Relaxed surfaces of Ba6OsScNi3HfO18 (R3m)

Miller indices refer to the conventional cell with roughly a = 5.7 Å, c = 42.0 Å. A slab's termination, or an adsorbate's site, needn't be the most stable one. Unless it was free, the lattice is the bulk crystal's, which may come from another functional.

A (10-14) slab (36 Ba, 6 Hf, 18 Ni, 108 O, 6 Os and 6 Sc atoms), relaxed in r2SCAN with the first 60 atoms held:
180
Lattice="11.4338 0 0 5.7169 15.4941 0 0 0 28.776" pbc="T T F"
Ba 2.858 0.415 12.379
Ba 8.575 0.415 12.379
O 5.717 0.313 12.489
O 11.434 0.313 12.489
O 2.858 3.163 12.833
O 8.575 3.163 12.833
Ba 5.717 3.292 12.849
Ba 11.434 3.292 12.849
O 4.487 8.523 13.248
O 6.947 8.523 13.248
O 10.203 8.523 13.248
O 12.664 8.523 13.248
Ba 2.858 5.986 13.404
Ba 8.575 5.986 13.404
Ni 5.717 9.936 13.368
Ni 11.434 9.936 13.368
O 5.717 6.042 13.625
O 11.434 6.042 13.625
O 4.336 11.204 13.652
O 7.097 11.204 13.652
O 10.053 11.204 13.652
O 12.814 11.204 13.652
Hf 8.575 12.606 13.935
Hf 14.292 12.606 13.935
O 7.112 14.073 14.178
O 10.038 14.073 14.178
O 12.829 14.073 14.178
O 15.755 14.073 14.178
Ni 5.717 7.727 14.408
Ni 11.434 7.727 14.408
Os 5.717 15.487 14.402
Os 11.434 15.487 14.402
O 1.381 1.332 14.653
O 4.336 1.332 14.653
O 7.098 1.332 14.653
O 10.053 1.332 14.653
Sc 2.858 2.866 14.873
Sc 8.575 2.866 14.873
O 4.348 4.261 15.167
O 7.086 4.261 15.167
O 10.065 4.261 15.167
O 12.803 4.261 15.167
O 5.717 9.431 15.176
O 11.434 9.431 15.176
Ni 5.717 5.516 15.45
Ni 11.434 5.516 15.45
Ba 8.575 9.355 15.466
Ba 14.292 9.355 15.466
O 4.482 6.954 15.561
O 6.952 6.954 15.561
O 10.199 6.954 15.561
O 12.669 6.954 15.561
Ba 5.717 12.118 15.989
Ba 11.434 12.118 15.989
O 8.575 12.295 15.968
O 14.292 12.295 15.968
O 5.717 15.103 16.364
Ba 8.575 15.125 16.397
O 11.434 15.103 16.364
Ba 14.292 15.125 16.397
Ba 5.684 13.909 8.013
O 8.541 13.87 8.038
Ba 11.401 13.909 8.013
O 14.258 13.87 8.038
O 5.781 0.941 8.351
O 11.498 0.941 8.351
Ba 2.848 1.22 8.562
Ba 8.565 1.22 8.562
O 4.082 6.463 8.878
O 7.365 6.465 8.879
O 9.799 6.463 8.878
O 13.082 6.465 8.879
Ba 5.724 4.176 8.988
Ba 11.441 4.176 8.988
Ni 8.585 7.877 9.032
Ni 14.302 7.877 9.032
O 2.861 3.903 9.139
O 8.578 3.903 9.139
O 4.241 9.159 9.228
O 9.958 9.159 9.228
O 7.208 9.154 9.251
O 12.925 9.154 9.251
Hf 5.738 10.378 9.538
Hf 11.455 10.378 9.538
O 7.03 12.089 9.506
O 12.747 12.089 9.506
O 9.931 12.061 9.574
O 15.648 12.061 9.574
Os 8.552 13.349 9.815
Os 14.269 13.349 9.815
Ni 2.864 5.632 9.965
Ni 8.581 5.632 9.965
O 9.962 14.701 10.143
O 15.678 14.701 10.143
O 7.22 14.688 10.192
O 12.937 14.688 10.192
Sc 5.708 0.812 10.366
Sc 11.425 0.812 10.366
O 1.509 2.123 10.67
O 4.213 2.127 10.662
O 7.226 2.123 10.67
O 9.93 2.127 10.662
O 2.866 7.222 10.941
Ba 5.72 7.23 10.944
O 8.583 7.222 10.941
Ba 11.437 7.23 10.944
Ni 2.861 3.403 10.959
Ni 8.577 3.403 10.959
O 4.124 4.781 11.094
O 7.318 4.782 11.094
O 9.841 4.781 11.094
O 13.035 4.782 11.094
Ba 8.583 9.924 11.523
Ba 14.3 9.924 11.523
O 5.71 10.271 11.482
O 11.427 10.271 11.482
O 8.549 12.941 11.778
O 14.266 12.941 11.778
Ba 5.706 13.024 11.909
Ba 11.423 13.024 11.909
Ba 5.713 2.521 16.879
Ba 11.43 2.521 16.879
O 2.898 2.446 17.108
O 8.615 2.446 17.108
O 5.723 5.195 17.306
O 11.44 5.195 17.306
Ba 2.847 5.476 17.347
Ba 8.564 5.476 17.347
O 4.104 10.692 17.724
O 7.311 10.701 17.723
O 9.821 10.692 17.724
O 13.028 10.701 17.723
Ba 5.706 8.095 17.936
Ba 11.423 8.095 17.936
O 8.558 8.262 17.881
O 14.275 8.262 17.882
Ni 8.572 12.06 17.864
Ni 14.289 12.06 17.864
O 9.938 13.342 18.149
O 15.655 13.342 18.149
O 7.217 13.356 18.152
O 12.934 13.356 18.152
Hf 5.716 14.681 18.451
Hf 11.432 14.681 18.451
O 4.24 0.697 18.643
O 9.956 0.697 18.643
O 1.429 0.72 18.688
O 7.146 0.72 18.688
Ni 8.562 9.832 18.859
Ni 14.279 9.832 18.859
Os 2.869 2.129 19.011
Os 8.586 2.129 19.011
O 4.361 3.334 19.303
O 10.077 3.334 19.303
O 1.519 3.356 19.3
O 7.236 3.356 19.3
Sc 5.674 5.131 19.303
Sc 11.391 5.131 19.303
O 4.188 6.329 19.545
O 9.905 6.329 19.545
O 7.192 6.327 19.555
O 12.909 6.327 19.555
O 8.568 11.578 19.671
O 14.285 11.578 19.671
Ni 2.834 7.575 19.778
Ni 8.55 7.575 19.778
O 4.063 9.015 19.945
O 7.335 9.022 19.944
O 9.78 9.015 19.945
O 13.052 9.022 19.944
Ba 5.703 11.162 19.878
Ba 11.42 11.162 19.878
Ba 8.578 14.252 20.301
Ba 14.295 14.252 20.301
O 5.682 14.484 20.466
O 11.399 14.483 20.466
O 2.931 1.49 20.769
O 8.648 1.49 20.769
Ba 5.72 1.63 20.809
Ba 11.437 1.63 20.809

A (10-14) slab (36 Ba, 6 Hf, 18 Ni, 108 O, 6 Os and 6 Sc atoms), relaxed in r2SCAN with the first 64 atoms held:
180
Lattice="11.4338 0 0 5.7169 15.4941 0 0 0 28.8624" pbc="T T F"
Ba 8.575 10.008 12.004
Ba 14.292 10.008 12.004
Ba 5.717 13.016 12.412
O 8.575 12.994 12.379
Ba 11.434 13.016 12.412
O 14.292 12.994 12.379
Ba 2.858 0.415 12.873
Ba 8.575 0.415 12.873
O 5.717 0.313 12.983
O 11.434 0.313 12.983
O 2.858 3.163 13.327
O 8.575 3.163 13.327
Ba 5.717 3.292 13.343
Ba 11.434 3.292 13.343
O 4.487 8.523 13.743
O 6.947 8.523 13.743
O 10.203 8.523 13.743
O 12.664 8.523 13.743
Ba 2.858 5.986 13.898
Ba 8.575 5.986 13.898
Ni 5.717 9.936 13.862
Ni 11.434 9.936 13.862
O 5.717 6.042 14.12
O 11.434 6.042 14.12
O 4.336 11.204 14.146
O 7.097 11.204 14.146
O 10.053 11.204 14.146
O 12.814 11.204 14.146
Hf 8.575 12.606 14.429
Hf 14.292 12.606 14.429
O 7.112 14.073 14.672
O 10.038 14.073 14.672
O 12.829 14.073 14.672
O 15.755 14.073 14.672
Ni 5.717 7.727 14.903
Ni 11.434 7.727 14.903
Os 5.717 15.487 14.897
Os 11.434 15.487 14.897
O 1.381 1.332 15.147
O 4.336 1.332 15.147
O 7.098 1.332 15.147
O 10.053 1.332 15.147
Sc 2.858 2.866 15.368
Sc 8.575 2.866 15.368
O 4.348 4.261 15.661
O 7.086 4.261 15.661
O 10.065 4.261 15.661
O 12.803 4.261 15.661
O 5.717 9.431 15.671
O 11.434 9.431 15.671
Ni 5.717 5.516 15.944
Ni 11.434 5.516 15.944
Ba 8.575 9.355 15.96
Ba 14.292 9.355 15.96
O 4.482 6.954 16.055
O 6.952 6.954 16.055
O 10.199 6.954 16.055
O 12.669 6.954 16.055
Ba 5.717 12.118 16.483
Ba 11.434 12.118 16.483
O 8.575 12.295 16.462
O 14.292 12.295 16.462
O 5.717 15.103 16.858
O 11.434 15.103 16.858
Ba 8.582 10.892 8
Ba 14.299 10.892 8
O 5.621 11.219 7.967
O 11.338 11.219 7.967
O 8.581 13.675 8.53
O 14.297 13.675 8.53
Ba 5.715 13.793 8.508
Ba 11.432 13.793 8.508
O 5.772 1.036 8.843
O 11.489 1.036 8.843
Ba 2.858 1.222 9.051
Ba 8.575 1.222 9.051
O 7.351 6.447 9.368
O 13.068 6.447 9.368
O 4.076 6.455 9.372
O 9.793 6.455 9.372
Ba 5.721 4.168 9.5
Ba 11.438 4.168 9.5
Ni 8.567 7.844 9.491
Ni 14.284 7.844 9.491
O 2.862 3.902 9.645
O 8.578 3.902 9.645
O 4.161 9.195 9.586
O 7.245 9.189 9.551
O 9.877 9.195 9.586
O 12.962 9.189 9.551
Hf 5.716 10.436 9.806
Hf 11.433 10.436 9.806
O 7.171 12.019 10.182
O 9.923 12.027 10.224
O 12.888 12.019 10.182
O 15.64 12.027 10.224
Os 8.573 13.374 10.414
Os 14.29 13.374 10.414
Ni 2.857 5.631 10.467
Ni 8.573 5.631 10.467
O 9.963 14.732 10.639
O 15.68 14.732 10.639
O 7.224 14.708 10.665
O 12.941 14.708 10.665
Sc 5.714 0.831 10.821
Sc 11.431 0.831 10.821
O 1.52 2.124 11.175
O 4.216 2.136 11.171
O 7.237 2.124 11.175
O 9.933 2.136 11.171
O 2.849 7.249 11.41
O 8.566 7.249 11.41
Ba 5.711 7.317 11.439
Ba 11.428 7.317 11.439
Ni 2.862 3.407 11.461
Ni 8.579 3.407 11.461
O 4.117 4.796 11.598
O 7.317 4.787 11.597
O 9.834 4.796 11.598
O 13.034 4.787 11.597
O 5.711 10.2 11.944
O 11.428 10.2 11.944
Ba 8.578 15.067 16.914
Ba 14.295 15.067 16.914
Ba 5.72 2.5 17.361
Ba 11.437 2.5 17.361
O 2.857 2.337 17.501
O 8.574 2.337 17.501
O 5.717 5.172 17.814
O 11.434 5.172 17.814
Ba 2.858 5.535 17.8
Ba 8.575 5.535 17.8
O 4.109 10.697 18.221
O 7.323 10.697 18.22
O 9.826 10.697 18.221
O 13.04 10.697 18.22
Ni 8.575 12.065 18.346
Ni 14.292 12.065 18.346
Ba 5.717 8.113 18.435
Ba 11.434 8.113 18.435
O 8.575 8.251 18.378
O 14.292 8.251 18.378
O 7.222 13.38 18.599
O 9.928 13.379 18.605
O 12.939 13.38 18.599
O 15.645 13.379 18.605
Hf 5.719 14.682 19.076
Hf 11.435 14.682 19.076
O 1.549 0.683 19.28
O 4.169 0.682 19.284
O 7.266 0.683 19.28
O 9.886 0.683 19.284
Os 2.862 2.162 19.361
Os 8.579 2.162 19.361
Ni 8.575 9.824 19.353
Ni 14.292 9.824 19.353
O 1.514 3.324 19.711
O 4.212 3.321 19.718
O 7.231 3.324 19.711
O 9.929 3.321 19.718
Sc 5.716 5.105 19.822
Sc 11.433 5.105 19.822
O 4.211 6.291 20.048
O 7.222 6.291 20.049
O 9.928 6.291 20.048
O 12.939 6.291 20.049
O 8.574 11.584 20.162
O 14.291 11.584 20.162
Ni 2.858 7.552 20.275
Ni 8.575 7.552 20.275
O 4.073 8.994 20.436
O 7.36 8.994 20.436
O 9.79 8.994 20.436
O 13.077 8.994 20.436
Ba 5.716 11.219 20.389
Ba 11.433 11.219 20.389
Ba 8.575 14.134 20.837
Ba 14.292 14.134 20.837
O 5.721 14.031 20.912
O 11.438 14.031 20.912

A (01-18) slab (36 Ba, 6 Hf, 18 Ni, 108 O, 6 Os and 6 Sc atoms, net moment 5.1 μB), relaxed in r2SCAN with the first 60 atoms held:
180
Lattice="11.4338 0 0 5.7169 19.2561 0 0 0 26.3436" pbc="T T F"
Ba 2.858 8.797 11.504
Ba 8.575 8.797 11.504
O 5.717 8.612 11.638
O 11.434 8.612 11.638
Ni 8.575 13.673 11.562
Ni 14.292 13.673 11.562
Ni 5.717 6.722 11.816
Ni 11.434 6.722 11.816
Ba 5.717 11.508 11.79
Ba 11.434 11.508 11.79
O 8.575 11.805 11.755
O 14.292 11.805 11.755
O 7.112 17.83 12.104
O 10.038 17.83 12.104
O 12.829 17.83 12.104
O 15.755 17.83 12.104
O 5.717 4.899 12.272
O 11.434 4.899 12.272
Ba 2.858 4.932 12.398
Ba 8.575 4.932 12.398
Sc 5.717 2.892 12.744
Sc 11.434 2.892 12.744
O 4.239 13.874 12.846
O 7.195 13.874 12.846
O 9.956 13.874 12.846
O 12.912 13.874 12.846
O 5.717 0.78 13.099
O 11.434 0.78 13.099
Ba 2.858 0.92 13.154
Ba 8.575 0.92 13.154
O 4.482 7.145 13.195
O 6.952 7.145 13.195
O 10.199 7.145 13.195
O 12.669 7.145 13.195
Ni 5.717 8.501 13.492
Ni 11.434 8.501 13.492
Os 5.717 18.139 13.502
Os 11.434 18.139 13.502
O 4.487 9.872 13.807
O 6.947 9.872 13.807
O 10.203 9.872 13.807
O 12.664 9.872 13.807
O 5.717 16.173 13.863
Ba 8.575 16.151 13.896
O 11.434 16.173 13.863
Ba 14.292 16.151 13.896
O 1.489 3.131 14.149
O 4.228 3.131 14.149
O 7.206 3.131 14.149
O 9.945 3.131 14.149
Hf 5.717 14.123 14.254
Hf 11.434 14.123 14.254
Ba 8.575 12.034 14.553
Ba 14.292 12.034 14.553
O 5.717 12.118 14.71
O 11.434 12.118 14.71
O 7.098 18.397 14.84
O 10.053 18.397 14.84
O 12.815 18.397 14.84
O 15.77 18.397 14.84
O 5.733 14.81 7.706
O 11.451 14.808 7.706
O 8.58 11.876 7.944
O 14.303 11.878 7.945
Ba 5.726 12.306 8.138
Ba 11.443 12.295 8.137
O 2.945 8.018 8.229
O 8.475 8.017 8.228
Ni 5.722 16.521 8.196
Ni 11.439 16.52 8.197
Ni 8.556 9.918 8.252
Ni 14.31 9.919 8.252
Ba 8.59 14.843 8.348
Ba 14.301 14.843 8.347
O 1.458 2.034 8.669
O 4.235 2.007 8.664
O 7.175 2.009 8.674
O 9.953 2.033 8.662
Ba 11.437 8.443 9.049
Ba 5.717 8.469 9.032
Sc 2.901 6.255 9.223
Sc 8.528 6.255 9.222
O 7.121 17.173 9.234
O 10.036 17.178 9.229
O 12.839 17.171 9.235
O 15.753 17.179 9.228
O 2.88 4.224 9.297
O 8.547 4.225 9.299
Ba 5.714 4.115 9.594
Ba 11.431 4.172 9.609
O 9.875 10.444 9.616
O 4.174 10.463 9.625
O 7.263 10.473 9.629
O 12.995 10.458 9.617
Os 2.854 2.258 9.756
Os 8.573 2.258 9.756
Ni 8.588 11.832 9.841
Ni 14.305 11.833 9.841
O 4.15 13.186 10.049
O 9.877 13.175 10.043
Ba 5.716 0.237 10.149
Ba 11.434 0.247 10.141
O 7.338 13.208 10.078
O 13.046 13.201 10.075
O 2.851 0.365 10.293
O 8.581 0.365 10.293
O 10.057 6.554 10.31
O 12.807 6.552 10.313
O 4.397 6.544 10.436
O 7.035 6.543 10.439
Hf 8.579 17.52 10.569
Hf 14.299 17.52 10.568
Ba 5.72 15.375 11.065
Ba 11.436 15.373 11.062
O 8.584 15.513 11.077
O 14.299 15.513 11.079
O 1.537 2.623 11.188
O 4.205 2.613 11.186
O 7.247 2.619 11.191
O 9.911 2.621 11.187
O 2.864 5.267 15.131
O 8.589 5.304 15.21
Ba 5.72 5.397 15.243
Ba 11.452 5.413 15.222
Ni 5.723 10.278 15.177
Ni 11.394 10.258 15.153
Ba 2.863 8.002 15.295
O 11.425 8.424 15.341
Ni 2.861 3.368 15.413
Ni 8.584 3.374 15.413
Ba 8.592 8.054 15.352
O 5.769 8.442 15.366
O 9.868 14.344 15.715
O 15.58 14.267 15.734
O 7.192 14.382 15.741
O 2.851 1.585 15.803
O 8.566 1.598 15.795
O 12.92 14.35 15.766
O 9.868 10.386 16.294
Sc 8.66 18.985 16.428
Sc 14.387 18.999 16.424
Ba 5.722 1.831 16.467
Ba 11.482 1.829 16.453
O 12.71 10.445 16.541
O 4.451 10.458 16.569
O 1.66 3.899 16.732
O 4.066 3.888 16.729
O 9.796 3.891 16.745
O 14.366 16.519 16.66
O 8.605 16.563 16.656
O 7.395 3.904 16.76
Ni 2.863 5.303 16.915
Ni 8.6 5.249 17.004
O 4.156 6.537 17.114
O 13.015 6.553 17.138
Ba 5.76 16.987 17.116
Ba 11.496 16.999 17.103
Os 8.626 14.801 17.157
Os 14.364 14.764 17.196
O 7.463 6.609 17.368
O 9.724 6.637 17.381
Ba 5.843 12.705 17.545
O 8.662 12.774 17.531
O 10.229 19.04 17.492
O 15.947 19.044 17.495
Hf 14.298 10.74 17.637
Ba 11.508 12.842 17.633
O 14.338 12.744 17.72
O 7.163 19.026 17.835
O 12.898 19.032 17.832
O 7.125 10.212 17.999
Hf 8.954 10.861 17.962
O 15.793 14.908 18.236
O 10.035 14.981 18.235
Ba 5.498 8.174 18.272
Ba 11.723 8.253 18.342
O 7.29 14.875 18.281
O 13.009 14.929 18.297
O 2.886 9.389 18.936
O 10.404 10.546 19.144

A (10-17) slab (24 Ba, 4 Hf, 12 Ni, 72 O, 4 Os and 4 Sc atoms, net moment 1.8 μB), relaxed in r2SCAN with the first 46 atoms held:
120
Lattice="5.7169 0 0 -2.8585 18.1644 0 0 0 30.9181" pbc="T T F"
Ba 0 15.133 12.746
Ba 2.858 12.326 12.921
O 0 12.16 12.985
O 2.858 15.131 13.046
Ba 0 9.311 13.267
O 2.858 9.341 13.294
O 0 6.465 13.402
Ni 2.858 16.971 13.37
Ba 2.858 6.393 13.534
O 0 0.633 13.713
Ba 0 3.49 13.788
O 2.858 3.619 13.771
Ba 2.858 0.742 13.914
O -1.628 16.486 14.69
O 1.628 16.486 14.69
Ni 2.858 15.087 14.923
Hf 0 12.36 15.032
O -1.478 13.788 14.961
O 1.478 13.788 14.961
O -1.463 10.878 15.159
O 1.463 10.878 15.159
Os 2.858 9.453 15.289
O 1.478 8.093 15.377
O 4.239 8.093 15.377
Sc 0 6.552 15.541
Ni 2.858 3.842 15.636
O 1.489 5.127 15.601
O 4.228 5.127 15.601
O 1.623 2.421 15.883
O 4.094 2.421 15.883
Ba 0 0.117 16.567
Ba 0 15.475 16.742
O 2.858 15.309 16.806
O 2.858 0.115 16.867
O 0 12.489 17.114
Ba 2.858 12.46 17.088
Ni 2.858 1.955 17.191
O 2.858 9.614 17.222
Ba 0 9.542 17.354
O 2.858 3.781 17.534
Ba 2.858 6.638 17.608
O 0 6.768 17.592
Ba 0 3.89 17.735
O 1.628 1.47 18.511
O 4.089 1.47 18.511
Ni 2.858 0.071 18.744
Sc 2.858 17.904 7.597
O -1.294 16.91 7.821
O 1.294 16.91 7.821
Ni 0 15.632 8.037
O -1.233 14.247 8.307
O 1.233 14.247 8.307
Ba 2.858 12.161 8.938
O 0 0.769 9.19
O 2.858 9.054 9.153
O 0 11.891 9.237
Ba 0 9.128 9.272
Ba 2.858 6.085 9.496
O 0 6.24 9.522
O 2.858 3.523 9.577
Ni 0 13.772 9.571
Ba 0 3.262 9.709
Ba 2.858 0.24 9.939
O 0 15.571 10.065
Ba 2.858 15.649 10.084
O -1.259 13.26 10.887
O 1.259 13.26 10.887
Ni 0 11.899 11.108
Hf 2.858 9.231 11.15
O -1.354 10.591 11.153
O 1.354 10.591 11.153
O 1.394 7.716 11.325
O 4.323 7.716 11.325
Os 0 6.308 11.447
O 1.36 1.994 11.647
O 4.357 1.994 11.647
Sc 2.858 3.351 11.59
O 1.376 4.997 11.555
O 4.341 4.997 11.555
Ni 0 0.713 11.766
O -1.633 17.435 12.01
O 1.633 17.435 12.01
Hf 2.858 15.526 18.79
O -1.376 16.916 18.786
O 1.376 16.916 18.786
O -1.414 14.031 19.074
O 1.414 14.031 19.074
O -1.38 11.273 19.205
O 1.38 11.273 19.205
Os 0 12.604 19.154
O 1.348 8.332 19.433
O 4.369 8.332 19.433
Sc 2.858 9.676 19.439
Ni 0 7.021 19.464
O 1.264 5.652 19.675
O 4.453 5.652 19.675
O 0 3.328 20.42
Ba 2.858 3.34 20.432
Ba 0 0.602 20.536
O 2.858 0.21 20.657
Ni 0 5.114 20.975
O 0 12.69 21.042
Ba 0 15.549 21.015
O 2.858 15.815 20.972
O 0 6.988 21.35
Ba 0 9.737 21.287
Ba 2.858 12.599 21.305
O 2.858 9.99 21.417
Ba 2.858 6.786 21.584
O 1.216 4.58 22.235
O 4.501 4.58 22.235
Ni 0 3.177 22.436
O 1.382 1.893 22.533
O 4.335 1.893 22.533
Hf 2.858 0.628 22.577
Os 2.858 15.885 22.819
O -1.505 17.219 22.865
O 1.505 17.219 22.865
O -1.585 14.671 23.121
O 1.585 14.671 23.121

A (0 1 -1 11) slab (24 Ba, 4 Hf, 12 Ni, 72 O, 4 Os and 4 Sc atoms, net moment 7.7 μB), relaxed in r2SCAN with the first 49 atoms held:
120
Lattice="5.7169 0 0 -2.8585 22.9356 0 0 0 28.335" pbc="T T F"
O -1.623 14.733 11.959
O 1.623 14.733 11.959
Ni 0 8.03 12.546
O 0 9.904 12.649
O 0 6.141 12.708
Ba 2.858 10.204 12.661
Hf 0 4.089 12.843
O 0 2.003 12.906
Ba 2.858 2.03 12.878
Ba 2.858 6.2 12.876
Os 0 0.005 12.955
Ba 0 20.874 12.978
Ba 0 16.793 13.094
Sc 2.858 18.862 13.073
O 2.858 21.003 13.055
O 2.858 16.806 13.224
O 2.858 13.04 13.267
Ba 0 12.836 13.37
Ni 2.858 14.935 13.387
O 1.23 8.218 13.952
O 4.487 8.218 13.952
O 1.478 4.114 14.272
O 4.239 4.114 14.272
O 1.395 0.09 14.383
O 4.322 0.09 14.383
Ni 0 9.522 14.479
O -1.381 18.978 14.619
O 1.381 18.978 14.619
O -1.489 14.929 14.673
O 1.489 14.929 14.673
O -1.235 10.814 14.985
O 1.235 10.814 14.985
Ni 2.858 4.111 15.572
O 2.858 2.222 15.734
O 2.858 5.986 15.675
Ba 0 6.285 15.687
Hf 2.858 0.17 15.869
Ba 0 2.281 15.902
O 0 21.02 15.932
Ba 2.858 21.047 15.903
Ba 2.858 16.955 16.004
Os 0 19.022 15.981
Ba 2.858 12.875 16.12
Sc 0 14.943 16.099
O 0 17.085 16.08
O 0 12.887 16.25
O 0 9.121 16.293
Ba 2.858 8.917 16.395
Ni 0 11.016 16.413
O -0.695 15.852 7.625
O 0.712 15.852 7.628
Ni 0.007 17.371 8.406
O 4.279 3.932 8.724
O 1.493 3.957 8.716
O -1.451 22.717 8.757
O 1.493 22.706 8.779
O -1.218 18.561 9.02
O 1.228 18.563 9.024
O 2.87 9.929 9.095
Ba 0.017 1.686 9.404
O 2.877 6.073 9.508
Ni 2.863 11.856 9.505
Ba 2.87 20.547 9.532
O 2.861 13.783 9.592
Os 2.874 3.929 9.802
Hf 2.868 8.051 9.802
Ba 0.002 14.291 9.793
Ba 0.011 5.86 9.893
Sc 0.014 22.548 10.003
O 2.878 2.128 10.092
Ba 0.004 10.328 10.083
O 0.003 16.831 10.35
Ba 2.861 16.797 10.334
Ni 0.003 18.769 10.426
O 0.003 20.618 10.367
O 1.378 8.121 10.977
O 4.351 8.123 10.985
O 1.562 12.095 10.964
O 4.16 12.097 10.967
O 1.5 4.162 11.302
O 4.153 4.215 11.307
Ni 2.86 13.414 11.428
O 1.367 0.005 11.694
O 4.347 0.008 11.699
O -1.368 18.79 11.72
O 1.37 18.789 11.723
O 1.588 4.317 17.153
O 4.157 4.325 17.17
O 1.462 0.309 17.328
O 4.257 0.309 17.327
O -1.366 19.117 17.306
O 1.366 19.117 17.307
Ni 2.866 5.629 17.581
O -1.539 14.931 17.645
O 1.539 14.931 17.645
O -1.35 10.948 17.889
O 1.35 10.949 17.888
O 1.547 6.935 18.021
O 4.174 6.941 18.022
Ni 0.001 0.276 18.493
Ba 2.866 2.415 18.535
O 2.859 21.347 18.794
Ba 0.002 8.86 18.888
O 2.859 16.993 18.874
Ba 0 13.19 18.984
Hf 2.859 19.268 19.042
O 0.003 1.983 19.136
Ba 0.007 4.86 19.145
Sc 2.859 11.055 19.066
Os 2.859 15.108 19.104
Ba 0 21.113 19.187
O 2.859 13.084 19.258
O 2.864 5.271 19.444
Ni 2.86 7.272 19.449
Ba 0 17.268 19.423
O 2.857 9.143 19.763
O -1.479 15.118 20.216
O 1.479 15.118 20.216
O -1.352 19.248 20.177
O 1.353 19.248 20.178

A (0 1 -1 11) slab (24 Ba, 4 Hf, 12 Ni, 72 O, 4 Os and 4 Sc atoms, net moment 6.1 μB), relaxed in r2SCAN with the first 49 atoms held:
120
Lattice="5.7169 0 0 -2.8585 22.9356 0 0 0 28.335" pbc="T T F"
O -1.623 14.733 11.959
O 1.623 14.733 11.959
Ni 0 8.03 12.546
O 0 9.904 12.649
O 0 6.141 12.708
Ba 2.858 10.204 12.661
Hf 0 4.089 12.843
O 0 2.003 12.906
Ba 2.858 2.03 12.878
Ba 2.858 6.2 12.876
Os 0 0.005 12.955
Ba 0 20.874 12.978
Ba 0 16.793 13.094
Sc 2.858 18.862 13.073
O 2.858 21.003 13.055
O 2.858 16.806 13.224
O 2.858 13.04 13.267
Ba 0 12.836 13.37
Ni 2.858 14.935 13.387
O 1.23 8.218 13.952
O 4.487 8.218 13.952
O 1.478 4.114 14.272
O 4.239 4.114 14.272
O 1.395 0.09 14.383
O 4.322 0.09 14.383
Ni 0 9.522 14.479
O -1.381 18.978 14.619
O 1.381 18.978 14.619
O -1.489 14.929 14.673
O 1.489 14.929 14.673
O -1.235 10.814 14.985
O 1.235 10.814 14.985
Ni 2.858 4.111 15.572
O 2.858 2.222 15.734
O 2.858 5.986 15.675
Ba 0 6.285 15.687
Hf 2.858 0.17 15.869
Ba 0 2.281 15.902
O 0 21.02 15.932
Ba 2.858 21.047 15.903
Ba 2.858 16.955 16.004
Os 0 19.022 15.981
Ba 2.858 12.875 16.12
Sc 0 14.943 16.099
O 0 17.085 16.08
O 0 12.887 16.25
O 0 9.121 16.293
Ba 2.858 8.917 16.395
Ni 0 11.016 16.413
O -0.697 15.856 7.623
O 0.709 15.855 7.626
Ni 0.005 17.374 8.408
O 4.265 3.941 8.723
O 1.481 3.952 8.719
O -1.462 22.711 8.774
O 1.489 22.705 8.788
O -1.218 18.562 9.023
O 1.225 18.563 9.026
O 2.865 9.929 9.096
Ba 0.01 1.688 9.403
O 2.869 6.076 9.514
Ni 2.861 11.855 9.505
Ba 2.867 20.565 9.506
O 2.86 13.783 9.592
Os 2.867 3.932 9.805
Hf 2.864 8.051 9.805
Ba 0.001 14.29 9.794
Ba 0.006 5.854 9.893
Sc 0.009 22.554 9.994
O 2.869 2.128 10.102
Ba 0.002 10.327 10.081
O 0.002 16.829 10.349
Ba 2.86 16.803 10.336
Ni 0.002 18.771 10.43
O 0.002 20.617 10.374
O 1.376 8.125 10.982
O 4.348 8.126 10.988
O 1.561 12.096 10.966
O 4.159 12.097 10.967
O 1.51 4.174 11.315
O 4.174 4.2 11.318
Ni 2.859 13.414 11.428
O 1.369 0.009 11.702
O 4.345 0.011 11.705
O -1.367 18.787 11.725
O 1.367 18.787 11.727
O 1.594 4.321 17.121
O 4.138 4.325 17.131
O 1.466 0.309 17.323
O 4.251 0.311 17.323
O -1.364 19.109 17.299
O 1.364 19.109 17.298
Ni 2.862 5.632 17.57
O -1.539 14.927 17.642
O 1.538 14.927 17.642
O -1.349 10.945 17.878
O 1.35 10.945 17.878
O 1.547 6.932 18.013
O 4.172 6.936 18.015
Ni 0 0.301 18.501
Ba 2.862 2.396 18.524
O 2.858 21.337 18.771
Ba 0.001 8.849 18.885
O 2.858 16.987 18.873
Ba 0 13.192 18.986
Hf 2.858 19.29 19.038
O 0.002 2.067 19.073
Ba 0.003 4.812 19.135
Sc 2.858 11.052 19.058
Os 2.858 15.109 19.102
Ba 0 21.13 19.174
O 2.858 13.076 19.255
O 2.861 5.264 19.43
Ni 2.859 7.263 19.443
Ba 0 17.273 19.439
O 2.857 9.137 19.751
O -1.48 15.113 20.215
O 1.479 15.113 20.215
O -1.351 19.254 20.172
O 1.35 19.254 20.172
